Relaxed structures from a DFT study of gaseous GeH3(OH); name: hydroxygermane

They can include metastable forms and fragments. An ion may have rearranged or come apart. Learned potentials proposed many of the starting structures.

The neutral form of GeH3(OH) (1 Ge, 4 H and 1 O atoms, singlet), relaxed in ωB97X-D3(BJ):
6
pbc="F F F"
Ge -0.287 0.138 -0.309
H -0.064 -0.949 -1.374
H -0.245 1.538 -0.918
H -1.615 -0.12 0.423
O 1.059 0.117 0.863
H 1.151 -0.725 1.314

The cation of GeH3(OH) (1 Ge, 4 H and 1 O atoms, charge +1, doublet), relaxed in ωB97X-D3(BJ):
6
pbc="F F F"
Ge -0.504 -0.176 -0.301
H 0.021 -1.181 -1.308
H 0.018 1.326 -0.598
H -1.879 -0.179 0.328
O 0.695 0.162 1.033
H 1.649 0.048 0.846

The anion of GeH3(OH) (1 Ge, 4 H and 1 O atoms, charge -1, doublet), relaxed in ωB97X-D3(BJ):
6
pbc="F F F"
Ge -0.385 0.005 -0.017
H -0.301 -0.914 -1.291
H -0.431 1.455 -0.606
H -2.008 -0.143 0.268
O 1.503 0.137 0.486
H 1.622 -0.54 1.159
